Relaxed surfaces of YTlTe4 (I4/mcm)

Miller indices refer to the conventional cell with roughly a = 6.8 Å, c = 17.4 Å. A slab's termination, or an adsorbate's site, needn't be the most stable one. Unless it was free, the lattice is the bulk crystal's, which may come from another functional.

A (001) slab (16 Te, 4 Tl and 4 Y atoms), relaxed in r2SCAN:
24
Lattice="6.8467 0 0 0 6.8467 0 0 0 32.711" pbc="T T F"
Tl 0 0 8.009
Te 4.446 0.957 10.157
Te 0.957 2.401 10.157
Te 5.89 4.446 10.157
Te 2.401 5.89 10.157
Y 3.423 3.423 11.941
Y 0 0 12.061
Te 2.469 1.025 13.848
Te 5.822 2.469 13.848
Te 1.025 4.378 13.848
Te 4.378 5.822 13.848
Tl 3.423 3.423 16.35
Tl 0 0 16.361
Te 2.399 0.955 18.863
Te 5.892 2.399 18.863
Te 0.955 4.448 18.863
Te 4.448 5.892 18.863
Y 3.423 3.423 20.65
Y 0 0 20.77
Te 4.381 1.022 22.554
Te 1.022 2.466 22.554
Te 5.824 4.381 22.554
Te 2.466 5.824 22.554
Tl 3.423 3.423 24.702

A (001) slab (16 Te, 4 Tl and 4 Y atoms), relaxed in r2SCAN with the first 8 atoms held:
24
Lattice="6.8467 0 0 0 6.8467 0 0 0 30.2033" pbc="T T F"
Tl 0 0 13.848
Tl 3.423 3.423 13.848
Te 4.413 0.99 16.355
Te 0.99 2.433 16.355
Te 5.857 4.413 16.355
Te 2.433 5.857 16.355
Y 0 0 18.201
Y 3.423 3.423 18.201
Te 2.433 0.99 7.725
Te 5.856 2.433 7.725
Te 0.99 4.414 7.725
Te 4.414 5.856 7.725
Y 0 0 9.529
Y 3.423 3.423 9.529
Te 4.413 0.989 11.479
Te 0.989 2.434 11.479
Te 5.858 4.413 11.479
Te 2.434 5.858 11.479
Te 2.396 1.028 20.1
Te 5.819 2.396 20.1
Te 1.028 4.451 20.1
Te 4.451 5.819 20.1
Tl 0 0 22.167
Tl 3.423 3.423 22.167
